Relaxed structures from a DFT study of the etch step *HfBr + HBr(g) → *HfBr-Br + H (on 1 O) (HBr splitting its H-Br bond; once the site has reacted with 1 HBr) on bare monoclinic HfO2(-111)

They can include metastable forms and reference structures, such as a clean host or a free molecule. Learned potentials proposed many of the starting structures, and made any amorphous part.

A slab (36 Hf and 72 O atoms), relaxed in r2SCAN+rVV10 with the first 36 atoms held:
108
Lattice="11.8704 0 0 -4.9449 11.0328 0 0 0 22.5" pbc="T T F"
O 7.925 3.174 6
O 2.319 6.852 6
O -3.286 10.529 6
O 10.59 0.415 6.448
O 4.985 4.093 6.448
O -0.62 7.771 6.448
O 4.385 0.5 6.553
O -1.22 4.177 6.553
O 5.045 7.855 6.553
O 8.164 0.628 6.949
Hf 9.442 2.306 6.904
O 2.559 4.306 6.949
Hf 3.837 5.984 6.904
O -3.046 7.983 6.949
Hf -1.768 9.662 6.904
O 1.771 1.988 7.136
O 8.036 5.665 7.136
O 2.431 9.343 7.136
Hf 3.791 2.556 7.16
Hf -1.815 6.234 7.16
Hf 4.451 9.911 7.16
Hf 6.25 0.095 7.445
Hf 0.579 0.316 7.425
Hf 0.645 3.773 7.445
Hf 6.844 3.994 7.425
Hf 6.91 7.45 7.445
Hf 1.239 7.671 7.425
O 5.826 2.099 7.943
O 0.221 5.776 7.943
O 6.486 9.454 7.943
O -0.571 2.208 8.154
O 5.695 5.886 8.154
O 0.089 9.564 8.154
O 8.513 3.061 8.492
O 2.908 6.738 8.492
O -2.697 10.416 8.492
O 3.736 2.892 9.131
O -1.869 6.569 9.131
O 4.397 10.247 9.131
O 6.636 0.182 9.497
O 1.031 3.859 9.497
O 7.296 7.537 9.497
O 0.225 0.262 9.733
O 6.49 3.94 9.733
O 0.885 7.617 9.733
Hf 5.486 2.023 10.032
Hf -0.119 5.701 10.033
Hf 6.146 9.378 10.033
O 4.215 0.43 10.199
O -1.39 4.107 10.2
O 4.875 7.785 10.199
Hf -0.287 2.239 10.274
Hf 5.978 5.916 10.274
Hf 0.373 9.594 10.274
Hf 8.539 3.538 10.5
Hf 2.934 7.216 10.5
Hf -2.671 10.893 10.5
O 9.642 1.669 10.575
O 4.037 5.347 10.576
O -1.568 9.025 10.576
Hf 8.371 0.076 10.742
Hf 2.766 3.754 10.742
Hf -2.839 7.431 10.742
O 1.762 1.838 11.041
O 8.027 5.515 11.041
O 2.422 9.193 11.041
O 7.221 1.918 11.278
O 1.616 5.595 11.278
O -3.99 9.273 11.278
O 4.516 2.885 11.644
O -1.089 6.563 11.644
O 5.176 10.241 11.644
O -0.263 2.713 12.284
O 6.002 6.391 12.284
O 0.397 10.068 12.283
O 8.822 3.569 12.621
O 3.216 7.246 12.62
O -2.389 10.924 12.621
O 8.031 0.001 12.831
O 2.426 3.679 12.831
O -3.179 7.356 12.832
Hf 7.608 2.004 13.33
Hf 2.003 5.682 13.33
Hf -3.602 9.359 13.33
Hf 1.408 1.783 13.35
Hf 7.673 5.461 13.35
Hf 2.068 9.138 13.35
O 0.217 0.111 13.642
Hf 4.462 3.22 13.615
O 6.482 3.789 13.641
Hf -1.143 6.898 13.615
O 0.877 7.466 13.642
Hf 5.122 10.575 13.615
O 5.693 1.472 13.827
O 0.088 5.149 13.827
O 6.353 8.827 13.828
Hf -1.191 3.471 13.871
Hf 5.075 7.148 13.872
Hf -0.53 10.826 13.871
O 9.471 1.6 14.224
O 3.866 5.278 14.224
O -1.739 8.955 14.224
O 3.268 1.683 14.327
O -2.338 5.361 14.327
O 3.927 9.038 14.326
O 0.328 2.603 14.775
O 6.593 6.281 14.775
O 0.987 9.958 14.775

A slab (1 Br, 1 H, 36 Hf and 72 O atoms), relaxed in r2SCAN+rVV10 with the first 36 atoms held:
110
Lattice="11.8704 0 0 -4.9449 11.0328 0 0 0 22.5" pbc="T T F"
O 7.925 3.174 6
O 2.319 6.852 6
O -3.286 10.529 6
O 10.59 0.415 6.448
O 4.985 4.093 6.448
O -0.62 7.771 6.448
O 4.385 0.5 6.553
O -1.22 4.177 6.553
O 5.045 7.855 6.553
O 8.164 0.628 6.949
Hf 9.442 2.306 6.904
O 2.559 4.306 6.949
Hf 3.837 5.984 6.904
O -3.046 7.983 6.949
Hf -1.768 9.662 6.904
O 1.771 1.988 7.136
O 8.036 5.665 7.136
O 2.431 9.343 7.136
Hf 3.791 2.556 7.16
Hf -1.815 6.234 7.16
Hf 4.451 9.911 7.16
Hf 6.25 0.095 7.445
Hf 0.579 0.316 7.425
Hf 0.645 3.773 7.445
Hf 6.844 3.994 7.425
Hf 6.91 7.45 7.445
Hf 1.239 7.671 7.425
O 5.826 2.099 7.943
O 0.221 5.776 7.943
O 6.486 9.454 7.943
O -0.571 2.208 8.154
O 5.695 5.886 8.154
O 0.089 9.564 8.154
O 8.513 3.061 8.492
O 2.908 6.738 8.492
O -2.697 10.416 8.492
O 3.731 2.902 9.134
O -1.874 6.563 9.123
O 4.397 10.241 9.134
O 6.639 0.178 9.5
O 1.031 3.839 9.501
O 7.292 7.542 9.492
O 0.236 0.268 9.73
O 6.49 3.939 9.731
O 0.887 7.623 9.732
Hf 5.477 2.029 10.031
Hf -0.101 5.7 10.043
Hf 6.14 9.373 10.035
O 4.215 0.431 10.187
O -1.377 4.1 10.244
O 4.869 7.787 10.214
Hf -0.294 2.234 10.279
Hf 5.985 5.924 10.272
Hf 0.38 9.594 10.276
O 9.631 1.667 10.544
Hf 8.533 3.534 10.486
Hf 2.92 7.193 10.522
Hf -2.664 10.882 10.475
O 4.057 5.348 10.581
O -1.569 9.038 10.568
Hf 8.372 0.073 10.744
Hf -2.839 7.435 10.729
Hf 2.764 3.791 10.761
O 8.034 5.511 11.032
O 1.775 1.836 11.065
O 2.43 9.181 11.056
O 7.219 1.919 11.282
O 1.628 5.594 11.261
O -3.986 9.281 11.279
O 4.505 2.88 11.644
O -1.108 6.599 11.598
O 5.199 10.265 11.649
O -0.289 2.559 12.327
O 6.047 6.45 12.266
O 0.411 10.094 12.281
O 8.854 3.552 12.599
O -2.391 10.944 12.605
O 3.198 7.225 12.667
O -3.163 7.361 12.829
O 3.098 11.03 12.833
O 2.399 3.671 12.86
Hf 1.499 1.711 13.238
Hf 7.609 1.986 13.334
Hf 7.668 5.478 13.344
Hf 2.08 9.111 13.337
Hf -3.594 9.361 13.334
O 0.002 5.074 13.53
Hf 2.009 5.667 13.483
O 0.834 7.463 13.546
Hf 4.489 3.227 13.608
O 6.516 3.784 13.584
Hf -1.137 6.878 13.571
Hf 5.143 10.581 13.621
O 0.255 0.14 13.723
Hf -1.271 3.502 13.787
O 6.373 8.844 13.824
O 5.721 1.469 13.881
Hf 5.082 7.146 13.859
Hf -0.503 10.806 13.891
O 4.052 5.227 14.053
O 9.484 1.614 14.236
O -1.732 8.977 14.206
O 3.266 1.669 14.319
O -2.342 5.336 14.321
O 3.95 9.045 14.304
O 6.618 6.295 14.767
O 1.003 9.927 14.773
O 0.375 2.66 14.853
H 0.859 3.279 15.429
Br 1.724 5.523 16.117

A slab (1 Br, 1 H, 36 Hf and 72 O atoms), relaxed in r2SCAN+rVV10 with the first 36 atoms held:
110
Lattice="11.8704 0 0 -4.9449 11.0328 0 0 0 22.5" pbc="T T F"
O 7.925 3.174 6
O 2.319 6.852 6
O -3.286 10.529 6
O 10.59 0.415 6.448
O 4.985 4.093 6.448
O -0.62 7.771 6.448
O 4.385 0.5 6.553
O -1.22 4.177 6.553
O 5.045 7.855 6.553
O 8.164 0.628 6.949
Hf 9.442 2.306 6.904
O 2.559 4.306 6.949
Hf 3.837 5.984 6.904
O -3.046 7.983 6.949
Hf -1.768 9.662 6.904
O 1.771 1.988 7.136
O 8.036 5.665 7.136
O 2.431 9.343 7.136
Hf 3.791 2.556 7.16
Hf -1.815 6.234 7.16
Hf 4.451 9.911 7.16
Hf 6.25 0.095 7.445
Hf 0.579 0.316 7.425
Hf 0.645 3.773 7.445
Hf 6.844 3.994 7.425
Hf 6.91 7.45 7.445
Hf 1.239 7.671 7.425
O 5.826 2.099 7.943
O 0.221 5.776 7.943
O 6.486 9.454 7.943
O -0.571 2.208 8.154
O 5.695 5.886 8.154
O 0.089 9.564 8.154
O 8.513 3.061 8.492
O 2.908 6.738 8.492
O -2.697 10.416 8.492
O 3.732 2.906 9.132
O -1.866 6.579 9.122
O 4.402 10.257 9.131
O 6.642 0.184 9.497
O 1.035 3.845 9.501
O 7.296 7.544 9.494
O 0.237 0.274 9.728
O 6.486 3.944 9.732
O 0.884 7.623 9.738
Hf 5.481 2.029 10.025
Hf -0.101 5.7 10.039
Hf 6.143 9.377 10.031
O 4.212 0.429 10.163
O -1.384 4.099 10.195
O 4.867 7.792 10.191
Hf -0.296 2.243 10.275
Hf 5.978 5.935 10.285
Hf 0.385 9.599 10.283
Hf 8.532 3.545 10.484
Hf 2.921 7.206 10.518
Hf -2.66 10.883 10.473
O 9.642 1.675 10.569
O 4.051 5.352 10.586
O -1.554 9.027 10.606
Hf 8.373 0.081 10.742
Hf -2.84 7.427 10.729
Hf 2.764 3.794 10.759
O 8.018 5.519 11.035
O 2.438 9.195 11.045
O 1.771 1.835 11.061
O 7.224 1.928 11.278
O 1.625 5.596 11.27
O -3.982 9.289 11.273
O 4.497 2.863 11.636
O -1.15 6.5 11.614
O 5.2 10.261 11.64
O -0.251 2.68 12.321
O 6.035 6.484 12.279
O 0.45 10.181 12.264
O 8.876 3.568 12.588
O 3.241 7.25 12.645
O -2.371 10.957 12.603
O 8.061 0.021 12.835
O -3.162 7.379 12.826
O 2.394 3.687 12.86
Hf 1.52 1.729 13.221
Hf 7.628 2.005 13.328
Hf 7.658 5.503 13.34
O 0.802 7.513 13.281
Hf 2.093 9.122 13.337
Hf -3.59 9.372 13.323
Hf 2.039 5.716 13.448
Hf 4.507 3.227 13.591
O 6.529 3.794 13.553
Hf -1.126 6.919 13.568
Hf 5.157 10.6 13.606
O 0.257 0.168 13.662
Hf -1.265 3.532 13.801
O 0.078 5.145 13.815
O 5.747 1.482 13.915
Hf 5.06 7.162 13.903
O 6.392 8.864 13.856
Hf -0.485 10.827 13.877
O 4.076 5.193 13.997
O 9.51 1.662 14.234
O -1.719 8.982 14.193
O 3.27 1.682 14.322
O -2.342 5.347 14.294
O 3.975 9.086 14.278
O 6.616 6.3 14.778
O 0.99 9.903 14.765
O 0.373 2.62 14.864
H 0.853 3.137 15.518
Br 2.282 6.636 15.938

A slab (1 Br, 1 H, 36 Hf and 72 O atoms), relaxed in r2SCAN+rVV10 with the first 36 atoms held:
110
Lattice="11.8704 0 0 -4.9449 11.0328 0 0 0 22.5" pbc="T T F"
O 7.925 3.174 6
O 2.319 6.852 6
O -3.286 10.529 6
O 10.59 0.415 6.448
O 4.985 4.093 6.448
O -0.62 7.771 6.448
O 4.385 0.5 6.553
O -1.22 4.177 6.553
O 5.045 7.855 6.553
O 8.164 0.628 6.949
Hf 9.442 2.306 6.904
O 2.559 4.306 6.949
Hf 3.837 5.984 6.904
O -3.046 7.983 6.949
Hf -1.768 9.662 6.904
O 1.771 1.988 7.136
O 8.036 5.665 7.136
O 2.431 9.343 7.136
Hf 3.791 2.556 7.16
Hf -1.815 6.234 7.16
Hf 4.451 9.911 7.16
Hf 6.25 0.095 7.445
Hf 0.579 0.316 7.425
Hf 0.645 3.773 7.445
Hf 6.844 3.994 7.425
Hf 6.91 7.45 7.445
Hf 1.239 7.671 7.425
O 5.826 2.099 7.943
O 0.221 5.776 7.943
O 6.486 9.454 7.943
O -0.571 2.208 8.154
O 5.695 5.886 8.154
O 0.089 9.564 8.154
O 8.513 3.061 8.492
O 2.908 6.738 8.492
O -2.697 10.416 8.492
O 3.732 2.907 9.136
O -1.869 6.563 9.132
O 4.403 10.256 9.128
O 6.633 0.184 9.498
O 1.041 3.859 9.503
O 7.299 7.531 9.497
O 0.231 0.267 9.739
O 6.496 3.95 9.73
O 0.88 7.612 9.734
Hf -0.11 5.692 10.034
Hf 6.148 9.38 10.032
Hf 5.463 2.043 10.063
O 4.209 0.428 10.192
O -1.39 4.107 10.188
O 4.87 7.791 10.184
Hf -0.272 2.249 10.277
Hf 5.966 5.921 10.273
Hf 0.376 9.602 10.266
Hf 8.547 3.518 10.477
Hf 2.924 7.222 10.483
Hf -2.672 10.895 10.504
O 9.656 1.669 10.577
O 4.039 5.367 10.59
O -1.571 9.023 10.564
Hf 8.369 0.079 10.732
Hf -2.828 7.445 10.731
Hf 2.803 3.741 10.795
O 8.03 5.505 11.049
O 2.417 9.203 11.016
O 1.765 1.841 11.066
O 7.24 1.922 11.26
O 1.619 5.59 11.294
O -3.995 9.264 11.278
O -1.096 6.554 11.649
O 5.173 10.226 11.65
O 4.505 2.884 11.665
O -0.248 2.747 12.282
O 6.035 6.451 12.287
O 0.383 10.062 12.272
O 8.845 3.587 12.605
O 3.212 7.289 12.59
O -2.395 10.898 12.609
O 8.024 0.008 12.818
O -3.191 7.345 12.827
O 2.452 3.69 12.913
Hf 7.744 5.397 13.209
Hf 1.42 1.775 13.35
Hf 7.588 2.01 13.313
Hf 1.984 5.702 13.337
Hf 2.04 9.167 13.333
Hf -3.613 9.346 13.333
O 6.486 3.823 13.458
O 0.208 0.102 13.612
Hf -1.15 6.906 13.62
O 0.866 7.481 13.609
Hf 5.122 10.59 13.613
O 5.689 1.458 13.743
Hf 4.468 3.22 13.802
Hf 4.973 7.194 13.793
Hf -1.175 3.464 13.882
O 0.082 5.163 13.88
O 6.362 8.795 13.887
Hf -0.547 10.837 13.865
O 9.476 1.598 14.192
O 3.849 5.428 14.207
O -1.748 8.938 14.218
O 3.251 1.613 14.317
O -2.365 5.357 14.31
O 3.919 9.043 14.296
O 0.324 2.578 14.775
O 6.545 6.192 14.835
O 0.98 9.969 14.764
H 6.266 5.476 15.444
Br 5.233 3.465 16.343

A slab (1 Br, 1 H, 36 Hf and 72 O atoms), relaxed in r2SCAN+rVV10 with the first 36 atoms held:
110
Lattice="11.8704 0 0 -4.9449 11.0328 0 0 0 25" pbc="T T F"
O 7.925 3.174 6
O 2.319 6.852 6
O -3.286 10.529 6
O 10.59 0.415 6.448
O 4.985 4.093 6.448
O -0.62 7.771 6.448
O 4.385 0.5 6.553
O -1.22 4.177 6.553
O 5.045 7.855 6.553
O 8.164 0.628 6.949
Hf 9.442 2.306 6.904
O 2.559 4.306 6.949
Hf 3.837 5.984 6.904
O -3.046 7.983 6.949
Hf -1.768 9.662 6.904
O 1.771 1.988 7.136
O 8.036 5.665 7.136
O 2.431 9.343 7.136
Hf 3.791 2.556 7.16
Hf -1.815 6.234 7.16
Hf 4.451 9.911 7.16
Hf 6.25 0.095 7.445
Hf 0.579 0.316 7.425
Hf 0.645 3.773 7.445
Hf 6.844 3.994 7.425
Hf 6.91 7.45 7.445
Hf 1.239 7.671 7.425
O 5.826 2.099 7.943
O 0.221 5.776 7.943
O 6.486 9.454 7.943
O -0.571 2.208 8.154
O 5.695 5.886 8.154
O 0.089 9.564 8.154
O 8.513 3.061 8.492
O 2.908 6.738 8.492
O -2.697 10.416 8.492
O 3.731 2.902 9.134
O -1.873 6.563 9.123
O 4.397 10.242 9.134
O 6.639 0.178 9.5
O 1.031 3.839 9.501
O 7.292 7.542 9.492
O 0.236 0.268 9.73
O 6.49 3.939 9.731
O 0.887 7.623 9.732
Hf 5.478 2.029 10.031
Hf -0.101 5.7 10.043
Hf 6.14 9.373 10.035
O 4.215 0.431 10.187
O -1.377 4.1 10.244
O 4.869 7.787 10.214
Hf -0.294 2.234 10.279
Hf 5.985 5.924 10.272
Hf 0.38 9.594 10.276
O 9.631 1.667 10.544
Hf 8.533 3.534 10.486
Hf 2.92 7.193 10.522
Hf -2.664 10.882 10.475
O 4.057 5.348 10.582
O -1.569 9.039 10.568
Hf 8.372 0.073 10.744
Hf -2.84 7.435 10.729
Hf 2.764 3.79 10.761
O 8.034 5.511 11.032
O 1.775 1.836 11.064
O 2.43 9.182 11.056
O 7.219 1.919 11.282
O 1.629 5.594 11.261
O -3.987 9.281 11.279
O 4.505 2.88 11.644
O -1.108 6.598 11.598
O 5.199 10.264 11.649
O -0.289 2.559 12.327
O 6.047 6.451 12.265
O 0.411 10.095 12.281
O 8.854 3.552 12.599
O -2.391 10.944 12.605
O 3.198 7.225 12.667
O -3.162 7.361 12.829
O 3.099 11.03 12.834
O 2.4 3.671 12.86
Hf 1.5 1.712 13.238
Hf 7.61 1.986 13.334
Hf 7.668 5.478 13.344
Hf 2.08 9.112 13.338
Hf -3.593 9.361 13.334
O 0.002 5.074 13.531
Hf 2.009 5.667 13.483
O 0.834 7.463 13.545
Hf 4.489 3.227 13.608
O 6.516 3.784 13.583
Hf -1.137 6.878 13.571
Hf 5.143 10.581 13.621
O 0.254 0.141 13.722
Hf -1.271 3.502 13.787
O 6.374 8.845 13.825
O 5.721 1.469 13.882
Hf 5.082 7.146 13.859
Hf -0.503 10.807 13.891
O 4.053 5.227 14.052
O 9.484 1.614 14.236
O -1.732 8.978 14.206
O 3.266 1.668 14.319
O -2.342 5.336 14.321
O 3.95 9.045 14.304
O 6.618 6.295 14.767
O 1.003 9.927 14.773
O 0.376 2.66 14.853
H 0.859 3.279 15.429
Br 1.724 5.522 16.117

A slab (2 Br, 2 H, 36 Hf and 72 O atoms), relaxed in r2SCAN+rVV10 with the first 36 atoms held:
112
Lattice="11.8704 0 0 -4.9449 11.0328 0 0 0 25" pbc="T T F"
O 7.925 3.174 6
O 2.319 6.852 6
O -3.286 10.529 6
O 10.59 0.415 6.448
O 4.985 4.093 6.448
O -0.62 7.771 6.448
O 4.385 0.5 6.553
O -1.22 4.177 6.553
O 5.045 7.855 6.553
O 8.164 0.628 6.949
Hf 9.442 2.306 6.904
O 2.559 4.306 6.949
Hf 3.837 5.984 6.904
O -3.046 7.983 6.949
Hf -1.768 9.662 6.904
O 1.771 1.988 7.136
O 8.036 5.665 7.136
O 2.431 9.343 7.136
Hf 3.791 2.556 7.16
Hf -1.815 6.234 7.16
Hf 4.451 9.911 7.16
Hf 6.25 0.095 7.445
Hf 0.579 0.316 7.425
Hf 0.645 3.773 7.445
Hf 6.844 3.994 7.425
Hf 6.91 7.45 7.445
Hf 1.239 7.671 7.425
O 5.826 2.099 7.943
O 0.221 5.776 7.943
O 6.486 9.454 7.943
O -0.571 2.208 8.154
O 5.695 5.886 8.154
O 0.089 9.564 8.154
O 8.513 3.061 8.492
O 2.908 6.738 8.492
O -2.697 10.416 8.492
O 3.729 2.904 9.138
O -1.87 6.559 9.126
O 4.399 10.249 9.131
O 6.635 0.181 9.5
O 1.037 3.845 9.505
O 7.293 7.539 9.49
O 0.235 0.269 9.731
O 6.489 3.941 9.731
O 0.887 7.618 9.736
Hf 5.468 2.035 10.046
Hf -0.099 5.696 10.041
Hf 6.14 9.374 10.033
O 4.213 0.428 10.191
O -1.378 4.102 10.233
O 4.865 7.791 10.197
Hf -0.291 2.239 10.277
Hf 5.983 5.923 10.268
Hf 0.379 9.596 10.273
O 9.636 1.669 10.55
Hf 8.533 3.534 10.485
Hf 2.922 7.203 10.515
Hf -2.666 10.876 10.474
O 4.052 5.355 10.586
O -1.57 9.031 10.563
Hf 8.37 0.077 10.739
Hf -2.839 7.431 10.729
Hf 2.782 3.779 10.781
O 8.033 5.51 11.032
O 2.427 9.192 11.043
O 1.772 1.833 11.066
O 7.223 1.92 11.277
O 1.627 5.59 11.286
O -3.991 9.273 11.275
O -1.1 6.587 11.611
O 5.193 10.258 11.647
O 4.502 2.874 11.665
O -0.284 2.597 12.322
O 6.051 6.477 12.251
O 0.404 10.077 12.282
O 8.859 3.556 12.597
O 3.184 7.259 12.647
O -2.397 10.924 12.592
O 8.041 0.002 12.83
O -3.164 7.362 12.826
O 2.4 3.664 12.889
Hf 1.5 1.704 13.229
Hf 7.601 1.992 13.327
Hf 7.659 5.481 13.335
Hf 2.075 9.122 13.339
Hf -3.598 9.358 13.33
Hf 2.012 5.679 13.443
O 6.509 3.79 13.544
O 0.015 5.086 13.623
Hf -1.142 6.883 13.581
O 0.842 7.459 13.601
Hf 5.137 10.588 13.617
O 0.244 0.144 13.698
Hf 4.487 3.229 13.688
Hf -1.277 3.499 13.791
Hf 5.079 7.165 13.84
O 6.371 8.856 13.834
O 5.721 1.462 13.869
Hf -0.511 10.806 13.889
O 4.024 5.276 14.01
O 9.482 1.621 14.233
O -1.737 8.971 14.211
O 3.251 1.621 14.293
O -2.353 5.341 14.317
O 3.945 9.052 14.306
O 6.6 6.297 14.754
O 1 9.934 14.776
O 0.364 2.632 14.857
H 0.851 3.231 15.445
Br 1.833 5.463 16.197
H 3.507 4.412 16.493
Br 4.73 3.501 16.587

A slab (2 Br, 2 H, 36 Hf and 72 O atoms), relaxed in r2SCAN+rVV10 with the first 36 atoms held:
112
Lattice="11.8704 0 0 -4.9449 11.0328 0 0 0 25" pbc="T T F"
O 7.925 3.174 6
O 2.319 6.852 6
O -3.286 10.529 6
O 10.59 0.415 6.448
O 4.985 4.093 6.448
O -0.62 7.771 6.448
O 4.385 0.5 6.553
O -1.22 4.177 6.553
O 5.045 7.855 6.553
O 8.164 0.628 6.949
Hf 9.442 2.306 6.904
O 2.559 4.306 6.949
Hf 3.837 5.984 6.904
O -3.046 7.983 6.949
Hf -1.768 9.662 6.904
O 1.771 1.988 7.136
O 8.036 5.665 7.136
O 2.431 9.343 7.136
Hf 3.791 2.556 7.16
Hf -1.815 6.234 7.16
Hf 4.451 9.911 7.16
Hf 6.25 0.095 7.445
Hf 0.579 0.316 7.425
Hf 0.645 3.773 7.445
Hf 6.844 3.994 7.425
Hf 6.91 7.45 7.445
Hf 1.239 7.671 7.425
O 5.826 2.099 7.943
O 0.221 5.776 7.943
O 6.486 9.454 7.943
O -0.571 2.208 8.154
O 5.695 5.886 8.154
O 0.089 9.564 8.154
O 8.513 3.061 8.492
O 2.908 6.738 8.492
O -2.697 10.416 8.492
O 3.731 2.908 9.137
O -1.872 6.563 9.123
O 4.399 10.246 9.132
O 6.637 0.178 9.499
O 1.035 3.84 9.503
O 7.293 7.541 9.49
O 0.236 0.269 9.731
O 6.49 3.941 9.731
O 0.887 7.621 9.733
Hf 5.47 2.034 10.04
Hf -0.098 5.698 10.042
Hf 6.14 9.372 10.034
O 4.213 0.43 10.181
O -1.377 4.101 10.237
O 4.866 7.789 10.203
Hf -0.292 2.238 10.278
Hf 5.985 5.924 10.27
Hf 0.38 9.595 10.272
O 9.634 1.668 10.546
Hf 8.534 3.535 10.484
Hf 2.921 7.196 10.52
Hf -2.665 10.882 10.473
O 4.059 5.351 10.59
O -1.568 9.037 10.569
Hf 8.372 0.075 10.739
Hf -2.839 7.435 10.727
Hf 2.774 3.786 10.775
O 8.034 5.513 11.033
O 1.775 1.837 11.067
O 2.429 9.185 11.052
O 7.222 1.919 11.275
O 1.63 5.592 11.27
O -3.989 9.278 11.277
O -1.109 6.593 11.599
O 5.198 10.261 11.649
O 4.5 2.868 11.66
O -0.287 2.571 12.326
O 6.056 6.48 12.256
O 0.416 10.105 12.275
O 8.864 3.556 12.595
O -2.395 10.936 12.595
O 3.195 7.242 12.662
O 8.044 0.003 12.83
O -3.16 7.365 12.829
O 2.403 3.672 12.882
Hf 1.501 1.711 13.234
Hf 7.606 1.991 13.323
Hf 7.666 5.482 13.334
Hf 2.079 9.121 13.335
Hf -3.595 9.363 13.331
O 6.511 3.793 13.517
Hf 2.008 5.678 13.476
O 0.832 7.472 13.54
O 0.004 5.081 13.551
Hf -1.138 6.881 13.571
Hf 5.142 10.59 13.619
O 0.252 0.147 13.716
Hf 4.489 3.236 13.658
Hf -1.272 3.505 13.788
Hf 5.082 7.161 13.846
O 6.375 8.854 13.84
O 5.733 1.472 13.904
Hf -0.509 10.808 13.879
O 4.046 5.256 14.039
O 9.48 1.621 14.238
O -1.733 8.984 14.206
O 3.263 1.636 14.307
O -2.347 5.339 14.321
O 3.948 9.056 14.305
O 6.604 6.286 14.762
O 0.998 9.933 14.774
O 0.377 2.66 14.856
H 0.863 3.283 15.425
Br 1.739 5.558 16.126
Br 4.955 3.498 16.604
H 5.419 2.163 16.791

A slab (2 Br, 2 H, 36 Hf and 72 O atoms), relaxed in r2SCAN+rVV10 with the first 36 atoms held:
112
Lattice="11.8704 0 0 -4.9449 11.0328 0 0 0 25" pbc="T T F"
O 7.925 3.174 6
O 2.319 6.852 6
O -3.286 10.529 6
O 10.59 0.415 6.448
O 4.985 4.093 6.448
O -0.62 7.771 6.448
O 4.385 0.5 6.553
O -1.22 4.177 6.553
O 5.045 7.855 6.553
O 8.164 0.628 6.949
Hf 9.442 2.306 6.904
O 2.559 4.306 6.949
Hf 3.837 5.984 6.904
O -3.046 7.983 6.949
Hf -1.768 9.662 6.904
O 1.771 1.988 7.136
O 8.036 5.665 7.136
O 2.431 9.343 7.136
Hf 3.791 2.556 7.16
Hf -1.815 6.234 7.16
Hf 4.451 9.911 7.16
Hf 6.25 0.095 7.445
Hf 0.579 0.316 7.425
Hf 0.645 3.773 7.445
Hf 6.844 3.994 7.425
Hf 6.91 7.45 7.445
Hf 1.239 7.671 7.425
O 5.826 2.099 7.943
O 0.221 5.776 7.943
O 6.486 9.454 7.943
O -0.571 2.208 8.154
O 5.695 5.886 8.154
O 0.089 9.564 8.154
O 8.513 3.061 8.492
O 2.908 6.738 8.492
O -2.697 10.416 8.492
O 3.729 2.897 9.133
O -1.871 6.56 9.123
O 4.395 10.236 9.132
O 6.638 0.176 9.499
O 1.031 3.841 9.502
O 7.291 7.543 9.495
O 0.235 0.267 9.728
O 6.487 3.942 9.733
O 0.89 7.62 9.734
Hf 5.478 2.03 10.031
Hf -0.102 5.7 10.041
Hf 6.141 9.374 10.034
O 4.216 0.43 10.191
O -1.377 4.101 10.245
O 4.873 7.786 10.224
Hf -0.295 2.233 10.277
Hf 5.982 5.929 10.294
Hf 0.381 9.592 10.275
O 9.629 1.669 10.537
Hf 8.53 3.535 10.481
Hf 2.927 7.192 10.526
Hf -2.663 10.879 10.475
O 4.048 5.345 10.573
O -1.569 9.037 10.56
Hf 8.372 0.077 10.74
Hf -2.838 7.437 10.726
Hf 2.766 3.784 10.757
O 8.035 5.515 11.025
O 1.774 1.831 11.062
O 2.431 9.179 11.058
O 7.217 1.924 11.277
O 1.629 5.593 11.274
O -3.988 9.28 11.28
O 4.505 2.881 11.644
O -1.1 6.601 11.598
O 5.201 10.274 11.641
O -0.29 2.555 12.324
O 6.008 6.402 12.299
O 0.403 10.079 12.28
O 8.848 3.549 12.594
O -2.391 10.936 12.606
O 3.204 7.216 12.679
O 8.034 0.007 12.819
O -3.161 7.357 12.818
O 2.399 3.662 12.854
Hf 1.499 1.699 13.231
Hf 7.601 1.985 13.332
Hf 7.668 5.467 13.319
Hf 2.082 9.108 13.328
Hf -3.599 9.35 13.337
O 0.011 5.065 13.536
Hf 2.01 5.661 13.453
Hf 4.483 3.221 13.612
O 6.507 3.777 13.598
Hf -1.137 6.874 13.571
O 0.843 7.45 13.579
Hf 5.138 10.588 13.611
O 0.255 0.131 13.713
Hf -1.277 3.496 13.782
O 6.368 8.84 13.843
O 5.71 1.461 13.872
Hf -0.505 10.797 13.891
Hf 5.09 7.142 13.963
O 4.007 5.21 14.114
O 9.477 1.617 14.232
O -1.736 8.968 14.208
O 3.258 1.666 14.324
O -2.33 5.328 14.307
O 3.94 9.076 14.265
O 0.36 2.63 14.847
O 6.694 6.299 14.76
O 1.003 9.924 14.77
H 0.843 3.202 15.465
Br 1.555 5.459 16.173
H 3.206 6.447 16.676
Br 4.501 7.2 16.871
